Relaxed surfaces of CZr2 (P42/mnm)

Miller indices refer to the conventional cell with roughly a = 5.5 Å, c = 3.4 Å. A slab's termination, or an adsorbate's site, needn't be the most stable one. Unless it was free, the lattice is the bulk crystal's, which may come from another functional.

A (100) slab (6 C and 12 Zr atoms), relaxed in r2SCAN with the first 8 atoms held:
18
Lattice="3.407 0 0 0 5.5028 0 0 0 30.396" pbc="T T F"
C 0 0 11.89
Zr 1.703 1.112 13.003
Zr 0 3.864 13.529
C 1.703 2.751 14.642
Zr 0 1.639 15.754
Zr 1.703 4.39 16.281
C 0 0 17.393
Zr 1.703 1.112 18.506
Zr 1.703 1.374 7.452
Zr 0 3.942 8.13
C 1.703 2.765 9.135
Zr 0 1.571 10.189
Zr 1.703 4.332 10.832
Zr 0 3.836 18.862
C 1.703 2.913 20.131
C 0 0.172 20.194
Zr 0 2.012 21.278
Zr 1.703 4.786 21.321

A (210) slab (20 C and 40 Zr atoms), relaxed in r2SCAN:
60
Lattice="3.407 0 0 0 24.6093 0 0 0 27.3046" pbc="T T F"
Zr 1.703 1.147 8.109
Zr 1.703 13.284 8.346
Zr 0 6.75 8.61
C 0 14.698 8.564
Zr 0 19.159 8.648
C 0 2.477 8.697
Zr 0 10.305 8.941
Zr 1.703 16.279 9.02
Zr 1.703 3.901 9.408
Zr 0 23.06 9.352
C 1.703 6.174 9.87
C 1.703 18.469 9.875
C 1.703 24.507 9.872
Zr 1.703 8.398 10.627
Zr 1.703 20.621 10.835
Zr 0 1.408 10.85
Zr 0 14.213 10.875
C 0 9.933 11.12
Zr 1.703 11.438 11.443
Zr 0 17.842 11.405
C 0 22.109 11.357
Zr 0 5.704 11.488
Zr 1.703 23.553 11.944
C 1.703 13.602 12.33
C 1.703 1.198 12.57
Zr 1.703 3.437 13.065
Zr 1.703 15.733 13.22
Zr 0 9.13 13.299
Zr 0 21.398 13.541
C 0 4.922 13.652
C 0 17.226 13.652
Zr 0 13.055 13.763
Zr 0 0.714 14.006
Zr 1.703 18.72 14.085
Zr 1.703 6.406 14.24
C 1.703 8.645 14.734
C 1.703 20.851 14.975
Zr 1.703 10.9 15.361
Zr 0 4.14 15.817
C 0 12.344 15.948
Zr 0 16.611 15.9
Zr 1.703 23.015 15.862
C 0 24.52 16.185
Zr 0 20.24 16.429
Zr 0 8.435 16.454
Zr 1.703 13.832 16.469
Zr 1.703 1.445 16.677
C 1.703 3.67 17.434
C 1.703 9.946 17.432
C 1.703 15.984 17.43
Zr 1.703 5.943 17.896
Zr 0 11.393 17.953
Zr 1.703 18.174 18.285
Zr 0 24.148 18.364
C 0 7.366 18.608
Zr 0 3.094 18.695
Zr 0 15.294 18.656
C 0 19.755 18.741
Zr 1.703 21.169 18.958
Zr 1.703 8.697 19.196

A (310) slab (12 C and 24 Zr atoms), relaxed in r2SCAN with the first 14 atoms held:
36
Lattice="3.407 0 0 0 17.4014 0 0 0 25.4408" pbc="T T F"
C 0 6.961 10.98
C 1.703 15.661 10.98
Zr 0 11.144 11.313
Zr 1.703 8.368 11.684
Zr 1.703 0.333 12.017
Zr 0 14.958 12.387
C 0 1.74 12.72
C 1.703 10.441 12.72
Zr 0 5.924 13.054
Zr 1.703 3.147 13.424
Zr 1.703 12.514 13.757
Zr 0 9.737 14.127
C 1.703 5.22 14.461
C 0 13.921 14.461
Zr 0 4.198 7.996
Zr 1.703 1.414 8.631
Zr 1.703 10.687 8.655
Zr 0 7.758 8.929
C 0 12.044 9.148
C 1.703 3.534 9.244
Zr 0 16.151 9.587
Zr 1.703 13.469 9.929
C 0 0.831 9.973
Zr 1.703 5.592 10.278
Zr 0 2.93 10.762
Zr 0 0.757 14.798
Zr 1.703 15.313 15.16
Zr 1.703 7.243 15.436
C 1.703 11.293 15.612
Zr 0 4.36 15.758
C 1.703 17.381 16.181
C 0 8.566 16.299
Zr 0 12.629 16.325
Zr 1.703 9.775 17.08
Zr 1.703 1.898 17.3
Zr 0 16.722 17.493

A (110) slab (8 C and 16 Zr atoms), relaxed in r2SCAN:
24
Lattice="3.407 0 0 0 7.7821 0 0 0 29.8194" pbc="T T F"
Zr 0 0 7.657
Zr 1.703 2.341 9.034
Zr 1.703 5.441 9.034
C 1.703 0 9.061
C 0 3.891 9.068
Zr 0 0 10.673
Zr 0 3.891 11.387
C 0 0 12.966
Zr 1.703 1.574 12.959
C 1.703 3.891 12.957
Zr 1.703 6.208 12.959
Zr 0 3.891 14.543
Zr 0 0 15.276
C 1.703 0 16.863
Zr 1.703 2.317 16.86
C 0 3.891 16.854
Zr 1.703 5.465 16.86
Zr 0 0 18.432
Zr 0 3.891 19.146
C 0 0 20.752
Zr 1.703 1.55 20.786
C 1.703 3.891 20.759
Zr 1.703 6.232 20.786
Zr 0 3.891 22.162
